Relaxed structures: HgAt2

In HgAt2, one Hg atom in 8 was replaced by Li, Cu or In. All runs used one cell of 24 atoms, in which the atoms and the lattice relaxed.

HgAt2 (P42/nmc), relaxed in r2SCAN+D3(BJ):
{"group": "P4_2/nmc", "origin": 2, "cell": {"a": 4.531, "c": 12.789}, "sites": [["At", "4d", 0.25, 0.25, 0.1067], ["Hg", "2a", 0.25, 0.75, 0.25]]}

HgAt2 (P42/nmc), relaxed in rVV10:
{"group": "P4_2/nmc", "origin": 2, "cell": {"a": 4.601, "c": 12.482}, "sites": [["At", "4d", 0.25, 0.25, 0.0995], ["Hg", "2a", 0.25, 0.75, 0.25]]}

HgAt2 (P42/nmc), relaxed in r2SCAN+D4:
{"group": "P4_2/nmc", "origin": 2, "cell": {"a": 4.541, "c": 12.864}, "sites": [["At", "4d", 0.25, 0.25, 0.1075], ["Hg", "2a", 0.25, 0.75, 0.25]]}

Li substituting for Hg in HgAt2 (P42/nmc), 1 in 8, relaxed in r2SCAN+D3(BJ):
{"group": "I-4m2", "cell": {"a": 8.953, "c": 25.583}, "sites": [["At", "8i", 0, 0.2392, 0.072], ["At", "8i", 0, 0.2499, 0.8225], ["At", "8i", 0, 0.251, 0.3227], ["At", "8i", 0, 0.2544, 0.5705], ["Hg", "2b", 0, 0, 0.5], ["Hg", "4f", 0, 0.5, 0.0074], ["Hg", "8h", 0.2491, 0.2509, 0.25], ["Li", "2a", 0, 0, 0]]}

Li substituting for Hg in HgAt2 (P42/nmc), 1 in 8, relaxed in rVV10:
{"group": "I-4m2", "cell": {"a": 9.073, "c": 25.109}, "sites": [["At", "8i", 0, 0.2374, 0.0736], ["At", "8i", 0, 0.2497, 0.8258], ["At", "8i", 0, 0.2524, 0.3263], ["At", "8i", 0, 0.2533, 0.5745], ["Hg", "2b", 0, 0, 0.5], ["Hg", "4f", 0, 0.5, 0.006], ["Hg", "8h", 0.2487, 0.2513, 0.25], ["Li", "2a", 0, 0, 0]]}

Li substituting for Hg in HgAt2 (P42/nmc), 1 in 8, relaxed in r2SCAN+D4:
{"group": "I-4m2", "cell": {"a": 8.975, "c": 25.733}, "sites": [["At", "8i", 0, 0.239, 0.0719], ["At", "8i", 0, 0.2503, 0.822], ["At", "8i", 0, 0.2507, 0.3223], ["At", "8i", 0, 0.2545, 0.5699], ["Hg", "2b", 0, 0, 0.5], ["Hg", "4f", 0, 0.5, 0.0076], ["Hg", "8h", 0.2492, 0.2508, 0.25], ["Li", "2a", 0, 0, 0]]}

Cu substituting for Hg in HgAt2 (P42/nmc), 1 in 8, relaxed in r2SCAN+D3(BJ):
{"group": "I-4m2", "cell": {"a": 8.92, "c": 25.595}, "sites": [["At", "8i", 0, 0.2305, 0.0666], ["At", "8i", 0, 0.2491, 0.8221], ["At", "8i", 0, 0.2522, 0.5718], ["At", "8i", 0, 0.2536, 0.3238], ["Cu", "2a", 0, 0, 0], ["Hg", "2b", 0, 0, 0.5], ["Hg", "4f", 0, 0.5, 0.0041], ["Hg", "8h", 0.2477, 0.2523, 0.25]]}

Cu substituting for Hg in HgAt2 (P42/nmc), 1 in 8, relaxed in rVV10:
{"group": "I-4m2", "cell": {"a": 9.068, "c": 25.021}, "sites": [["At", "8i", 0, 0.2304, 0.0696], ["At", "8i", 0, 0.2486, 0.8252], ["At", "8i", 0, 0.252, 0.5755], ["At", "8i", 0, 0.2565, 0.3276], ["Cu", "2a", 0, 0, 0], ["Hg", "2b", 0, 0, 0.5], ["Hg", "4f", 0, 0.5, 0.0039], ["Hg", "8h", 0.2467, 0.2533, 0.25]]}

Cu substituting for Hg in HgAt2 (P42/nmc), 1 in 8, relaxed in r2SCAN+D4:
{"group": "I-4m2", "cell": {"a": 8.94, "c": 25.746}, "sites": [["At", "8i", 0, 0.2304, 0.0662], ["At", "8i", 0, 0.2492, 0.8217], ["At", "8i", 0, 0.2519, 0.5714], ["At", "8i", 0, 0.2533, 0.3232], ["Cu", "2a", 0, 0, 0], ["Hg", "2b", 0, 0, 0.5], ["Hg", "4f", 0, 0.5, 0.004], ["Hg", "8h", 0.248, 0.252, 0.25]]}

In substituting for Hg in HgAt2 (P42/nmc), 1 in 8, relaxed in r2SCAN+D3(BJ):
{"group": "I-4m2", "cell": {"a": 9.201, "c": 25.066}, "sites": [["At", "8i", 0, 0.2465, 0.5735], ["At", "8i", 0, 0.2485, 0.822], ["At", "8i", 0, 0.253, 0.071], ["At", "8i", 0, 0.2536, 0.3223], ["Hg", "2b", 0, 0, 0.5], ["Hg", "4f", 0, 0.5, 0.5046], ["Hg", "8h", 0.2498, 0.2502, 0.25], ["In", "2a", 0, 0, 0]]}

In substituting for Hg in HgAt2 (P42/nmc), 1 in 8, relaxed in rVV10:
{"group": "I-4m2", "cell": {"a": 9.331, "c": 24.537}, "sites": [["At", "8i", 0, 0.2467, 0.577], ["At", "8i", 0, 0.2485, 0.8255], ["At", "8i", 0, 0.2534, 0.0747], ["At", "8i", 0, 0.2543, 0.3259], ["Hg", "2b", 0, 0, 0.5], ["Hg", "4f", 0, 0.5, 0.5044], ["Hg", "8h", 0.2499, 0.2501, 0.25], ["In", "2a", 0, 0, 0]]}

In substituting for Hg in HgAt2 (P42/nmc), 1 in 8, relaxed in r2SCAN+D4:
{"group": "I-4m2", "cell": {"a": 9.219, "c": 25.225}, "sites": [["At", "8i", 0, 0.2465, 0.5731], ["At", "8i", 0, 0.2485, 0.8215], ["At", "8i", 0, 0.253, 0.0705], ["At", "8i", 0, 0.2534, 0.3218], ["Hg", "2b", 0, 0, 0.5], ["Hg", "4f", 0, 0.5, 0.5045], ["Hg", "8h", 0.2498, 0.2502, 0.25], ["In", "2a", 0, 0, 0]]}
